Relaxed point defects in BrPS2Zn4 (I-42m)

Each is one defect in a periodic cell, named by the atoms that it adds and removes. Nearby atoms may have rearranged, and its site needn't be the most stable one. Unless it was free, the lattice is the bulk crystal's, which may come from another functional.

One Br vacancy (Br5P6S12Zn24, charge +1), relaxed in r2SCAN:
47
Lattice="2.7592 -8.2777 -5.58 2.7592 8.2777 -5.58 8.2777 -2.7592 5.58" pbc="T T T"
S 5.525 -2.767 -8.327
S 8.291 -0.009 -8.333
S 5.522 2.768 -8.328
Zn 4.278 -4.325 -7.054
Zn 6.737 -1.21 -7.035
Zn 4.319 1.202 -7.044
P 5.481 -5.578 -5.592
Br 2.768 -2.765 -5.591
Br 8.267 -2.786 -5.563
P 11.088 -0.063 -5.562
P 5.533 0.007 -5.559
Br 2.769 2.76 -5.584
P 5.463 5.557 -5.564
Zn 6.698 -4.339 -4.094
Zn 4.326 -1.217 -4.089
Zn 9.807 -1.236 -4.092
Zn 6.744 1.215 -4.074
Zn 4.28 4.29 -4.088
Zn 4.426 -6.618 -3.902
Zn 12.152 -4.426 -3.929
S 8.277 -5.533 -2.798
S 5.508 -2.773 -2.793
S 11.05 -2.757 -2.777
S 2.756 0.012 -2.814
S 8.295 0.003 -2.788
S 5.516 2.766 -2.791
Zn 9.368 -9.37 -1.69
Zn 1.664 -1.676 -1.682
Zn 7.107 -7.08 -1.452
Zn 9.474 -3.978 -1.503
Zn 7.078 -1.564 -1.525
Zn 3.994 1.527 -1.489
Zn 9.523 1.527 -1.492
Zn 7.046 3.99 -1.493
Zn 3.978 -3.943 -1.443
Br 5.526 -5.528 -0.013
P 8.276 -2.76 -0.021
Br 5.537 0.003 -0.015
P 8.334 2.809 -0.036
Zn 9.49 -1.546 1.446
Zn 7.075 1.59 1.441
Zn 9.543 -7.077 1.458
Zn 7.057 -3.967 1.453
Zn 3.963 -1.506 1.456
S 8.277 -5.534 2.736
S 5.497 -2.76 2.748
S 8.28 0.012 2.74

One Br vacancy (Br5P6S12Zn24, charge -2, atomic moments summing to 0.5 μB), relaxed in r2SCAN:
47
Lattice="2.7592 -8.2777 -5.58 2.7592 8.2777 -5.58 8.2777 -2.7592 5.58" pbc="T T T"
S 8.269 -0.038 -8.361
S 5.492 2.74 -8.376
S 5.537 -2.772 -8.327
Zn 4.366 -4.39 -7.08
Zn 4.291 1.217 -7.07
Zn 6.749 -1.243 -7.038
P 5.508 -0.002 -5.566
Br 2.773 2.792 -5.577
P 5.315 -5.753 -5.496
Br 8.215 -2.859 -5.499
Zn 3.797 -7.272 -4.366
Zn 12.829 -3.756 -4.398
Zn 4.257 -1.189 -4.071
Zn 9.883 -1.205 -4.085
Zn 6.733 1.246 -4.113
Zn 4.362 4.408 -4.057
Zn 6.55 -4.492 -4.03
S 8.289 -5.559 -2.797
S 5.474 -2.771 -2.783
S 11.073 -2.763 -2.815
S 2.726 0.017 -2.77
S 8.293 0.027 -2.8
S 5.54 2.795 -2.757
Zn 7.233 -7.296 -1.573
Zn 9.525 -3.966 -1.529
Zn 3.753 -3.84 -1.549
Zn 7.052 -1.537 -1.494
Zn 3.926 1.567 -1.486
Zn 9.474 1.641 -1.514
Zn 7.173 3.967 -1.483
Zn 10 -10.007 -1.236
Zn 0.997 -1.025 -1.204
P 8.475 -8.512 -0.075
Br 5.496 -5.533 -0.077
P 2.555 -2.536 -0.079
Br 11.028 -5.534 0.003
P 8.295 -2.762 -0.03
Br 5.619 0.079 -0.02
P 8.533 2.99 0.076
Zn 7.043 -4.002 1.433
Zn 9.42 -7.145 1.506
Zn 3.918 -1.594 1.505
Zn 9.502 -1.53 1.474
Zn 7.29 1.709 1.53
S 8.266 -5.513 2.74
S 5.529 -2.766 2.742
S 8.301 0.001 2.775

One S vacancy (Br6P6S11Zn24, charge +2), relaxed in r2SCAN:
47
Lattice="2.7592 -8.2777 -5.58 2.7592 8.2777 -5.58 8.2777 -2.7592 5.58" pbc="T T T"
S 5.499 -2.798 -8.37
S 8.271 -0.084 -8.326
Zn 4.274 -4.357 -7.117
Zn 6.682 -1.297 -7.068
Zn 3.841 0.795 -6.721
P 5.511 -5.467 -5.578
Br 8.262 -2.769 -5.566
Br 2.793 -2.743 -5.563
P 5.566 -0.003 -5.578
P 11.045 -0.048 -5.576
P 5.466 5.525 -5.576
Br 2.757 8.251 -5.57
Zn 4.676 -7.173 -4.448
Zn 12.248 -4.351 -4.072
Zn 6.768 -4.344 -4.069
Zn 9.769 -1.19 -4.09
Zn 6.7 1.272 -4.081
Zn 4.317 4.281 -4.06
Zn 4.355 -1.17 -4.031
S 8.26 -5.596 -2.801
S 10.931 -2.821 -2.838
S 5.629 -2.708 -2.809
S 2.797 0.045 -2.777
S 8.283 0.068 -2.826
S 5.54 2.794 -2.779
S 8.281 5.542 -2.759
Zn 9.53 -9.459 -1.518
Zn 7.071 -7.132 -1.518
Zn 9.394 -4.029 -1.523
Zn 1.604 -1.512 -1.545
Zn 7.165 -1.464 -1.487
Zn 4.007 1.607 -1.482
Zn 9.453 1.574 -1.496
Zn 7.079 3.994 -1.465
Zn 4.426 -3.573 -1.128
Br 5.536 -5.527 -0.018
P 8.289 -2.758 -0.005
Br 5.498 -0.022 -0.008
Br 11.034 0.007 -0.031
P 8.27 2.767 0.008
Zn 9.102 -6.597 1.115
Zn 7.052 1.517 1.445
Zn 7.045 -3.884 1.515
Zn 3.977 -1.598 1.522
Zn 9.493 -1.559 1.499
S 8.241 -5.433 2.824
S 8.27 -0.013 2.757

One S vacancy (Br6P6S11Zn24, charge -2), relaxed in r2SCAN:
47
Lattice="2.7592 -8.2777 -5.58 2.7592 8.2777 -5.58 8.2777 -2.7592 5.58" pbc="T T T"
S 5.544 -2.744 -8.409
Zn 4.374 1.668 -7.39
Zn 6.673 -1.059 -7.179
Zn 4.312 -4.249 -7.026
P 5.432 0.263 -5.792
Br 8.223 -2.707 -5.685
Br 2.765 -2.747 -5.583
P 5.416 -5.555 -5.523
Br 8.437 2.688 -5.407
Zn 4.3 -1.063 -4.285
Zn 6.728 1.203 -4.155
Zn 4.327 4.301 -4.167
Zn 12.243 -4.299 -4.142
Zn 6.671 -4.229 -4.144
Zn 9.837 -1.283 -4.123
Zn 12.137 0.574 -3.481
Zn 4.474 -6.079 -3.415
S 5.569 -8.281 -2.866
S 5.543 -2.567 -2.927
S 8.212 -5.507 -2.783
S 10.978 -2.849 -2.826
S 2.745 -0.014 -2.803
S 8.282 0.01 -2.821
S 5.472 2.73 -2.788
S 11.07 2.693 -2.764
S 8.29 5.497 -2.781
Zn 4.04 -4.35 -1.772
Zn 7.114 -7.157 -1.476
Zn 9.496 -3.994 -1.467
Zn 1.598 -1.646 -1.484
Zn 7.088 -1.558 -1.541
Zn 3.885 1.553 -1.458
Zn 9.462 1.575 -1.492
Zn 7.03 3.96 -1.512
Zn 9.516 -9.567 -1.398
P 2.907 -2.977 -0.16
P 8.263 -2.752 0.01
Br 0.064 -0.075 -0.025
Br 5.507 -0.015 -0.006
P 8.213 2.746 0.001
P 8.361 -8.277 0.067
Br 10.907 0.045 0.137
Zn 3.965 -1.654 1.402
Zn 7.128 -4.015 1.537
Zn 9.444 -1.53 1.529
Zn 7.016 1.56 1.532
S 8.24 0.018 2.833

One S vacancy (Br6P6S11Zn24, charge -1, atomic moments summing to 0.6 μB), relaxed in r2SCAN:
47
Lattice="2.7592 -8.2777 -5.58 2.7592 8.2777 -5.58 8.2777 -2.7592 5.58" pbc="T T T"
S 5.533 -2.735 -8.391
Zn 4.405 1.573 -7.366
Zn 6.704 -1.09 -7.146
Zn 4.301 -4.24 -7.017
P 5.455 0.215 -5.751
Br 8.235 -2.721 -5.647
P 5.428 -5.52 -5.501
Br 8.366 2.704 -5.525
Zn 4.275 -1.1 -4.27
Zn 6.721 -4.252 -4.116
Zn 12.25 -4.28 -4.134
Zn 9.806 -1.247 -4.132
Zn 6.7 1.214 -4.118
Zn 4.298 4.307 -4.142
Zn 12.249 0.675 -3.575
Zn 4.367 -6.199 -3.533
S 5.485 -2.658 -2.896
S 5.571 -8.248 -2.83
S 8.26 -5.489 -2.768
S 11.032 -2.758 -2.819
S 2.743 -0.01 -2.801
S 8.252 -0.003 -2.813
S 5.452 2.743 -2.773
S 11.079 2.663 -2.777
S 8.298 5.485 -2.801
Zn 3.931 -4.283 -1.766
Zn 7.153 -7.122 -1.45
Zn 9.533 -3.953 -1.467
Zn 1.581 -1.62 -1.486
Zn 7.043 -1.581 -1.529
Zn 9.456 1.561 -1.487
Zn 7.039 3.954 -1.517
Zn 9.536 -9.58 -1.424
Zn 3.875 1.543 -1.437
P 2.855 -2.942 -0.13
Br 11.02 -5.513 0.001
P 8.262 -2.756 0.002
Br 0.077 -0.053 0.001
Br 5.504 0.001 -0.002
P 8.233 2.761 0.004
P 8.394 -8.297 0.073
Br 10.953 0.01 0.05
Zn 3.979 -1.629 1.4
Zn 7.118 -4.05 1.493
Zn 9.446 -1.536 1.518
Zn 7.051 1.564 1.535
S 8.265 0.016 2.831

One P vacancy (Br6P5S12Zn24, charge +3), relaxed in r2SCAN:
47
Lattice="2.7592 -8.2777 -5.58 2.7592 8.2777 -5.58 8.2777 -2.7592 5.58" pbc="T T T"
S 5.466 -2.798 -8.427
Zn 3.92 1.604 -7.559
Zn 7.11 -1.596 -7.545
Zn 4.311 -4.37 -7.094
P 5.517 -5.509 -5.583
Br 13.786 -2.751 -5.568
Br 2.863 -2.66 -5.6
Br 8.18 -2.684 -5.604
Br 2.828 2.654 -5.607
Br 8.21 2.659 -5.547
Zn 4.297 -6.763 -4.162
Zn 12.263 -4.281 -4.185
Zn 9.814 -1.2 -4.189
Zn 4.299 4.287 -4.17
Zn 6.721 -4.366 -4.074
Zn 3.909 -1.614 -3.64
Zn 7.103 1.577 -3.631
S 10.987 -2.8 -2.85
S 5.562 -8.221 -2.812
S 2.83 -5.476 -2.821
S 8.294 -5.508 -2.798
S 8.314 -0.07 -2.757
S 2.726 0.052 -2.763
S 5.456 2.795 -2.761
S 8.264 5.539 -2.778
S 5.558 -2.806 -2.743
Zn 9.5 -9.477 -1.509
Zn 7.148 -7.057 -1.492
Zn 9.437 -3.96 -1.493
Zn 9.542 1.551 -1.456
Zn 7.076 4.028 -1.458
Zn 3.979 -3.991 -1.395
Zn 1.484 -1.524 -1.44
Zn 7.039 -1.538 -1.405
Zn 3.988 1.517 -1.418
P 8.337 -8.252 0.001
P 8.245 -2.801 0.016
P 2.757 -2.717 0.005
Br 5.543 0.012 -0.013
P 8.263 2.747 -0.021
Zn 9.532 -6.976 1.437
Zn 4.041 -1.524 1.439
Zn 9.408 -1.574 1.495
Zn 7.084 1.554 1.5
Zn 7.062 -3.963 1.553
S 8.292 -5.526 2.797
S 8.28 0.003 2.776

One P vacancy (Br6P5S12Zn24, charge -3), relaxed in r2SCAN:
47
Lattice="2.7592 -8.2777 -5.58 2.7592 8.2777 -5.58 8.2777 -2.7592 5.58" pbc="T T T"
Br 5.515 0.001 -11.138
S 5.354 -2.85 -8.474
S 8.223 0.014 -8.288
Zn 4.254 -4.344 -7.068
Zn 5.756 -1.16 -6.782
Zn 5.191 1.213 -6.808
P 5.528 -5.517 -5.581
Br 8.308 -2.747 -5.534
P 11.034 -0.017 -5.541
Br 8.298 2.759 -5.545
Zn 5.245 -1.179 -4.375
Zn 5.859 1.181 -4.416
Zn 4.217 4.34 -4.151
Zn 6.819 -4.343 -4.108
Zn 12.092 -4.318 -4.091
Zn 4.38 -6.696 -4.02
Zn 9.873 -1.249 -3.987
S 2.851 -5.339 -2.859
S 2.838 -0.024 -2.853
S 8.315 -5.595 -2.783
S 8.29 0.013 -2.847
S 5.401 2.898 -2.754
S 8.245 5.531 -2.782
S 5.7 -2.848 -2.704
S 11.058 -2.786 -2.732
Zn 1.616 -1.493 -1.557
Zn 3.9 1.555 -1.552
Zn 9.474 -9.5 -1.466
Zn 7.037 -7.111 -1.471
Zn 9.512 -3.986 -1.505
Zn 4.052 -3.902 -1.459
Zn 7.236 -1.528 -1.517
Zn 9.482 1.48 -1.534
Zn 6.98 4.007 -1.469
P 8.245 2.733 -0.074
Br 11.03 -5.53 -0.048
P 8.312 -2.784 0.032
P 2.759 -2.708 0.004
Br 5.514 -0.018 -0.034
Br 11.018 -0.026 -0.031
Zn 9.512 -6.998 1.438
Zn 7.075 1.499 1.443
Zn 7.028 -3.981 1.476
Zn 9.573 -1.599 1.5
Zn 3.888 -1.469 1.557
S 8.283 -5.494 2.792
S 8.254 -0.066 2.767

One P vacancy (Br6P5S12Zn24, charge +2, atomic moments summing to 0.5 μB), relaxed in r2SCAN:
47
Lattice="2.7592 -8.2777 -5.58 2.7592 8.2777 -5.58 8.2777 -2.7592 5.58" pbc="T T T"
S 5.465 -2.746 -8.432
Zn 6.558 -1.042 -7.345
Zn 4.467 1.016 -7.344
Zn 4.316 -4.331 -7.139
Br 8.129 -2.592 -5.659
Br 2.908 2.603 -5.653
Br 2.758 -8.262 -5.577
P 5.531 -5.48 -5.627
Br 2.832 -2.699 -5.58
Br 8.231 2.671 -5.534
Zn 4.349 -6.702 -4.153
Zn 6.775 -4.308 -4.154
Zn 12.204 -4.331 -4.186
Zn 9.837 -1.228 -4.172
Zn 4.265 4.322 -4.179
Zn 3.931 -1.593 -3.683
Zn 7.107 1.573 -3.627
S 5.521 -8.222 -2.806
S 2.823 -5.534 -2.792
S 8.285 -5.503 -2.819
S 5.559 -2.807 -2.762
S 11.019 -2.81 -2.842
S 8.316 -0.082 -2.755
S 2.735 0.049 -2.777
S 11.048 2.745 -2.775
S 5.453 2.806 -2.793
S 8.271 5.541 -2.76
Zn 9.525 -9.462 -1.512
Zn 7.125 -7.073 -1.528
Zn 9.45 -3.957 -1.517
Zn 3.973 -4.017 -1.42
Zn 1.486 -1.519 -1.443
Zn 7.033 -1.545 -1.401
Zn 4 1.526 -1.446
Zn 9.586 1.49 -1.432
Zn 7.003 4.075 -1.443
P 8.238 2.734 -0.077
P 8.322 -8.252 -0.01
P 8.262 -2.801 0.016
P 2.766 -2.726 -0.012
Br 5.506 -0.01 -0.01
Zn 9.481 -1.52 1.424
Zn 9.498 -7.07 1.521
Zn 3.971 -1.561 1.513
Zn 7.07 1.561 1.472
Zn 7.069 -3.957 1.561
S 8.288 0.01 2.739

One P vacancy (Br6P5S12Zn24, charge -2, atomic moments summing to 0.5 μB), relaxed in r2SCAN:
47
Lattice="2.7592 -8.2777 -5.58 2.7592 8.2777 -5.58 8.2777 -2.7592 5.58" pbc="T T T"
S 5.442 -2.782 -8.378
S 8.162 -0.004 -8.247
Zn 4.648 0.946 -7.402
Zn 4.277 -4.321 -7.065
Zn 5.935 -0.953 -6.804
P 5.517 -5.538 -5.586
Br 13.785 -2.759 -5.569
Br 8.248 -2.705 -5.589
Br 2.88 2.673 -5.596
Br 8.176 2.685 -5.526
Zn 5.139 -0.94 -4.381
Zn 12.172 -4.353 -4.068
Zn 6.781 -4.321 -4.128
Zn 9.807 -1.218 -4.114
Zn 4.255 4.364 -4.115
Zn 4.352 -6.714 -4.027
Zn 6.405 0.962 -3.762
S 2.885 -0.023 -2.917
S 8.278 -5.589 -2.809
S 2.795 -5.379 -2.835
S 5.625 -2.788 -2.796
S 10.936 -2.793 -2.836
S 8.25 5.545 -2.778
S 8.378 0.01 -2.72
S 5.466 2.883 -2.744
Zn 1.649 -1.477 -1.588
Zn 3.913 1.548 -1.555
Zn 9.492 -9.482 -1.479
Zn 7.014 -7.099 -1.487
Zn 9.454 -4.035 -1.491
Zn 4.039 -3.897 -1.474
Zn 7.151 -1.581 -1.508
Zn 9.597 1.512 -1.434
Zn 7.031 4.021 -1.45
Br 11.06 -5.483 -0.061
P 8.285 -8.256 0.009
P 8.272 -2.811 0.029
P 2.759 -2.698 -0.004
Br 5.506 -0.02 -0.015
P 8.271 2.731 -0.036
Zn 9.515 -6.977 1.434
Zn 6.988 -4.008 1.48
Zn 9.559 -1.608 1.476
Zn 7.072 1.49 1.455
Zn 3.862 -1.485 1.585
S 8.293 -5.481 2.797
S 8.286 -0.052 2.762

One Zn vacancy (Br6P6S12Zn23, charge -2), relaxed in r2SCAN:
47
Lattice="2.7592 -8.2777 -5.58 2.7592 8.2777 -5.58 8.2777 -2.7592 5.58" pbc="T T T"
S 5.545 -2.731 -8.373
Zn 4.466 -4.365 -7.054
Zn 6.81 -1.134 -7.117
Zn 4.391 1.263 -7.142
Br 8.273 -2.793 -5.552
P 5.518 -0.001 -5.604
Br 2.749 2.762 -5.56
P 5.291 -5.73 -5.484
Zn 6.594 -4.457 -4.174
Zn 12.319 -4.269 -4.153
Zn 4.29 -1.213 -4.116
Zn 9.845 -1.23 -4.105
Zn 6.727 1.225 -4.121
Zn 4.33 4.352 -4.101
S 5.547 -8.278 -2.823
S 2.761 -5.488 -2.814
S 8.263 -5.527 -2.803
S 5.511 -2.768 -2.826
S 11.055 -2.771 -2.798
S 2.762 0.012 -2.807
S 8.278 -0.001 -2.8
S 5.528 2.776 -2.8
Zn 7.063 -7.159 -1.553
Zn 3.896 -3.971 -1.552
Zn 9.494 -3.996 -1.51
Zn 7.038 -1.565 -1.509
Zn 9.477 1.561 -1.492
Zn 3.882 1.692 -1.467
Zn 7.074 3.979 -1.477
Zn 9.556 -9.507 -1.42
Zn 1.528 -1.488 -1.437
P 8.294 -8.253 0.013
Br 5.529 -5.517 0.008
Br 11.029 -5.505 -0.019
P 8.273 -2.77 -0.023
P 2.803 -2.724 0.001
Br 0.018 0.002 -0.007
Br 5.543 -0.003 -0.028
P 8.274 2.756 0.018
Zn 7.059 -3.975 1.486
Zn 9.463 -1.561 1.496
Zn 7.053 1.53 1.497
Zn 9.503 -7.091 1.556
Zn 3.963 -1.528 1.559
S 8.27 -5.498 2.803
S 5.551 -2.759 2.816
S 8.285 0.006 2.785

One interstitial Br atom (Br7P6S12Zn24, charge +1), loosely relaxed in r2SCAN:
49
Lattice="2.7592 -8.2777 -5.58 2.7592 8.2777 -5.58 8.2777 -2.7592 5.58" pbc="T T T"
S 5.516 -2.657 -8.53
S 8.39 -0.128 -8.1
S 5.39 2.841 -8.076
Zn 4.308 -4.136 -7.277
Zn 6.681 -1.353 -6.99
Zn 4.14 1.135 -6.954
P 5.856 -5.194 -5.916
Br 2.778 -2.841 -5.583
Br 8.258 -2.831 -5.555
P 5.472 -0.074 -5.58
Br 4.297 -6.755 -5.486
P 11.115 -0.125 -5.532
Zn 6.761 1.145 -4.18
Zn 4.269 4.304 -4.197
Zn 12.032 -4.394 -4.11
Zn 4.268 -1.258 -4.075
Zn 9.799 -1.243 -4.071
Zn 6.749 -4.325 -3.972
Zn 4.138 -6.908 -3.107
S 5.611 2.8 -2.997
S 11.014 2.671 -2.884
S 5.494 -2.795 -2.772
S 10.967 -2.812 -2.77
S 2.757 0.014 -2.812
S 8.249 -0.03 -2.812
S 8.259 -5.578 -2.749
Zn 4.154 1.574 -1.734
Zn 9.458 -9.549 -1.565
Zn 1.471 -1.569 -1.598
Zn 7.077 3.955 -1.565
Zn 7.058 -1.557 -1.489
Zn 9.444 1.554 -1.531
Zn 9.449 -4.004 -1.448
Zn 7.186 -7.066 -1.327
Zn 4.009 -3.874 -1.343
Br 10.539 5.038 -0.375
Br 5.4 -0.022 -0.053
Br 5.533 -5.542 -0.022
P 8.242 -2.772 0.017
P 2.666 -2.658 -0.027
Br 10.961 -0.006 0.012
P 8.115 2.638 -0.037
Zn 9.526 -7.142 1.486
Zn 7.036 -3.99 1.497
Zn 9.46 -1.557 1.491
Zn 3.892 -1.532 1.462
Zn 6.958 1.432 1.462
S 5.437 -2.75 2.697
S 8.268 0.002 2.784

One interstitial Br atom (Br7P6S12Zn24, charge -1), loosely relaxed in r2SCAN:
49
Lattice="2.7592 -8.2777 -5.58 2.7592 8.2777 -5.58 8.2777 -2.7592 5.58" pbc="T T T"
Br 5.494 0.015 -11.109
S 5.629 -2.53 -8.176
Zn 4.368 -4.378 -7.261
Zn 4.405 1.057 -7.279
Zn 6.784 -1.006 -6.906
P 5.566 -5.483 -5.667
P 5.489 5.48 -5.57
Br 8.276 -2.702 -5.51
P 5.406 0.11 -5.509
P 10.943 0.054 -5.43
Zn 4.445 -6.728 -4.172
Zn 12.353 -4.399 -4.057
Zn 6.716 -4.29 -4.114
Zn 4.214 -1.247 -4.117
Zn 6.607 1.379 -4.108
Br 2.558 2.949 -4.091
Zn 9.795 -1.158 -3.899
Zn 4.445 4.468 -3.845
S 2.943 -5.572 -2.901
S 11.021 -2.908 -2.863
S 8.065 0.081 -2.871
S 5.561 -8.241 -2.763
S 8.244 -5.498 -2.765
S 5.483 -2.757 -2.809
S 2.703 -0.128 -2.698
S 8.195 5.544 -2.723
S 5.625 2.846 -2.632
Zn 9.288 1.692 -1.669
Zn 3.946 1.553 -1.592
Zn 3.952 -3.997 -1.506
Zn 6.986 -1.462 -1.53
Br 11.146 0.143 -1.492
Zn 7.082 -7.032 -1.437
Zn 9.51 -3.995 -1.435
Zn 1.432 -1.604 -1.416
Zn 9.301 -9.488 -1.332
Zn 7.119 4.007 -1.298
P 8.26 -2.651 -0.079
Br 5.494 -5.466 0.01
Br 10.994 -5.541 0.025
Br 5.476 0.005 0.032
P 8.315 2.69 0.096
Zn 6.984 -3.762 1.423
Zn 3.932 -1.547 1.49
Zn 7.028 1.498 1.554
Zn 9.409 -7.078 1.692
Zn 9.323 -1.688 1.669
S 8.146 -5.273 2.696
S 8.038 -0.076 2.953

One interstitial S atom (Br6P6S13Zn24, charge -2), loosely relaxed in r2SCAN:
49
Lattice="2.7592 -8.2777 -5.58 2.7592 8.2777 -5.58 8.2777 -2.7592 5.58" pbc="T T T"
S 5.794 -2.888 -8.548
S 5.525 2.592 -8.373
Zn 4.271 -4.386 -7.207
Zn 6.748 -1.305 -7.186
Zn 4.226 1.113 -7.108
Br 8.309 -2.758 -5.672
P 5.528 -0.08 -5.68
P 5.441 -5.469 -5.634
Br 2.78 2.732 -5.619
Br 2.738 -2.749 -4.474
Zn 9.797 -1.037 -4.252
Zn 4.284 -6.811 -4.206
Zn 6.623 -4.189 -4.227
Zn 6.729 1.173 -4.203
Zn 4.503 4.252 -4.247
Zn 4.456 -1.116 -3.982
Zn 12.121 -4.459 -3.835
Zn 10.031 -6.535 -3.735
S 8.044 -5.442 -2.961
S 10.926 -2.505 -2.957
S 5.534 -8.329 -2.901
S 5.588 2.714 -2.856
S 5.674 -2.692 -2.755
S 8.255 0.023 -2.843
S 10.916 2.676 -2.754
S 2.878 0.095 -2.716
S 11.143 -5.437 -1.902
Zn 3.975 -3.96 -1.746
Zn 7.043 -7.017 -1.647
Zn 9.443 -4.008 -1.624
Zn 1.573 -1.593 -1.643
Zn 9.54 -9.566 -1.539
Zn 9.387 1.545 -1.457
Zn 7.128 3.927 -1.546
Zn 7.183 -1.53 -1.427
Zn 4.039 1.641 -1.434
P 8.303 -8.204 -0.178
P 2.851 -2.782 -0.181
Br 5.511 -5.546 -0.058
Br 5.57 0.005 -0.052
P 8.351 -2.869 -0.025
P 8.245 2.765 0.029
Zn 4.018 -1.554 1.34
Zn 9.607 -1.711 1.439
Zn 7.07 -4.035 1.454
Zn 9.398 -7.236 1.565
S 8.315 -0.264 2.647
S 5.509 -2.791 2.712
Br 8.283 -2.83 5.508

One interstitial S atom (Br6P6S13Zn24, charge -1, atomic moments summing to 0.7 μB), loosely relaxed in r2SCAN:
49
Lattice="2.7592 -8.2777 -5.58 2.7592 8.2777 -5.58 8.2777 -2.7592 5.58" pbc="T T T"
S 5.702 -2.802 -8.545
S 5.51 2.6 -8.368
Zn 4.3 -4.433 -7.181
Zn 6.752 -1.246 -7.173
Zn 4.253 1.117 -7.093
Br 8.292 -2.75 -5.678
P 5.492 -5.48 -5.597
P 5.522 -0.078 -5.647
Br 2.737 -2.741 -4.502
Zn 9.79 -1.057 -4.253
Zn 4.417 4.24 -4.257
Zn 4.272 -6.798 -4.191
Zn 6.677 -4.184 -4.188
Zn 6.721 1.191 -4.185
Zn 4.466 -1.139 -3.951
Zn 12.091 -4.424 -3.937
Zn 10.049 -6.597 -3.838
S 10.965 -2.543 -2.963
S 5.539 -8.312 -2.896
S 8.133 -5.482 -2.948
S 5.549 2.744 -2.867
S 8.247 0.004 -2.845
S 10.923 2.691 -2.754
S 5.665 -2.729 -2.722
S 2.888 0.089 -2.703
S 11.126 -5.501 -1.945
Zn 3.955 -3.984 -1.7
Zn 7.047 -7.025 -1.616
Zn 9.476 -3.96 -1.62
Zn 1.574 -1.58 -1.629
Zn 7.088 3.956 -1.573
Zn 9.536 -9.564 -1.543
Zn 9.394 1.526 -1.493
Zn 7.165 -1.531 -1.417
Zn 4.055 1.627 -1.429
P 8.315 -8.215 -0.161
Br 5.512 -5.549 -0.056
P 2.821 -2.777 -0.146
Br 11.044 -0.027 -0.059
P 8.354 -2.86 -0.019
Br 5.569 0 -0.042
P 8.234 2.765 -0.037
Zn 9.647 -1.714 1.427
Zn 4.014 -1.552 1.354
Zn 7.069 -4.037 1.452
Zn 9.39 -7.217 1.576
S 8.337 -0.264 2.639
S 5.511 -2.785 2.708
Br 8.293 -2.802 5.493

One interstitial P atom (Br6P7S12Zn24, charge +1), loosely relaxed in r2SCAN:
49
Lattice="2.7592 -8.2777 -5.58 2.7592 8.2777 -5.58 8.2777 -2.7592 5.58" pbc="T T T"
P 7.428 -0.577 -9.034
S 5.11 -2.973 -8.359
S 5.547 2.721 -8.343
Zn 6.299 -1.413 -7.169
Zn 4.262 1.199 -7.061
Zn 4.045 -4.487 -7.019
Br 8.226 -2.722 -5.691
P 5.463 -5.504 -5.574
P 5.466 -0.023 -5.594
Br 2.774 2.795 -5.589
P 5.157 6.137 -4.972
Zn 4.131 -6.801 -4.313
Zn 6.762 -4.208 -4.229
Zn 9.771 -1.105 -4.199
Zn 12.082 -4.32 -4.135
Zn 4.176 -1.148 -4.115
Zn 6.667 1.163 -4.092
Zn 4.122 4.344 -3.955
S 8.347 -5.327 -2.889
S 5.542 -2.652 -2.851
S 11.041 -2.639 -2.898
S 5.432 2.757 -2.868
S 2.684 0.028 -2.767
S 8.267 0.037 -2.825
S 8.447 5.242 -2.834
S 11.166 2.695 -2.699
S 6.473 -8.587 -2.453
Zn 4.396 -4.294 -1.904
Zn 9.271 -9.5 -1.569
Zn 9.577 -3.836 -1.581
Zn 6.974 3.917 -1.555
Zn 7.116 -1.508 -1.493
Zn 3.884 1.601 -1.531
Zn 9.49 1.555 -1.493
Zn 7.361 -6.725 -1.403
Zn 1.502 -1.439 -1.405
Br 10.748 5.538 -0.189
Br 5.533 0.016 -0.142
P 8.193 2.736 -0.072
P 8.358 -8.158 0.041
Br 5.473 -5.467 -0.045
Br 10.993 -5.486 0.021
P 8.323 -2.762 -0.045
Zn 4.512 -1.706 1.368
Zn 9.599 -7.053 1.545
Zn 7.324 -4.075 1.5
Zn 9.443 -1.517 1.478
Zn 7.038 1.554 1.457
S 8.096 -0.069 2.733

One interstitial P atom (Br6P7S12Zn24, charge +3), loosely relaxed in r2SCAN:
49
Lattice="2.7592 -8.2777 -5.58 2.7592 8.2777 -5.58 8.2777 -2.7592 5.58" pbc="T T T"
S 5.57 -2.65 -8.45
S 8.324 -0.01 -8.319
S 5.484 2.738 -8.338
Zn 6.725 -1.124 -7.07
Zn 4.204 1.201 -7.052
Zn 4.691 -3.694 -6.721
P 5.306 -5.574 -5.617
Br 8.207 -2.784 -5.603
P 5.458 0.016 -5.592
Br 8.246 2.733 -5.61
P 5.426 5.484 -5.621
Zn 9.833 -1.27 -4.227
Zn 6.557 -4.289 -4.082
Zn 12.16 -4.3 -4.104
Zn 4.253 -1.147 -4.079
Zn 6.682 1.202 -4.1
Zn 4.283 4.238 -4.126
Zn 4.288 -6.812 -3.88
S 8.178 -5.469 -2.895
S 11 -2.735 -2.857
S 8.303 -0.027 -2.931
S 11.004 2.649 -2.924
S 5.419 -2.737 -2.836
S 2.653 -0.023 -2.808
S 5.459 2.746 -2.784
S 8.231 5.477 -2.809
P 8.715 -9.029 -2.341
Zn 9.368 -3.867 -1.657
Zn 1.477 -1.633 -1.573
Zn 7.024 -1.506 -1.624
Zn 9.458 1.472 -1.575
Zn 3.841 1.559 -1.596
Zn 7.076 -6.944 -1.473
Zn 3.948 -3.95 -1.488
Zn 6.939 3.901 -1.397
Zn 11.216 -8.645 -0.579
P 8.444 -8.394 -0.201
Br 10.949 -5.436 -0.074
P 8.157 -2.751 -0.109
Br 5.408 0.048 -0.148
P 8.314 2.718 -0.052
Br 10.951 -0.025 0.03
Br 11.025 5.48 0.019
Zn 9.505 -1.709 1.337
Zn 6.891 1.634 1.32
Zn 7.088 -4.058 1.381
Zn 3.866 -1.515 1.359
Zn 9.597 -7.081 1.454
S 7.991 -0.202 2.733
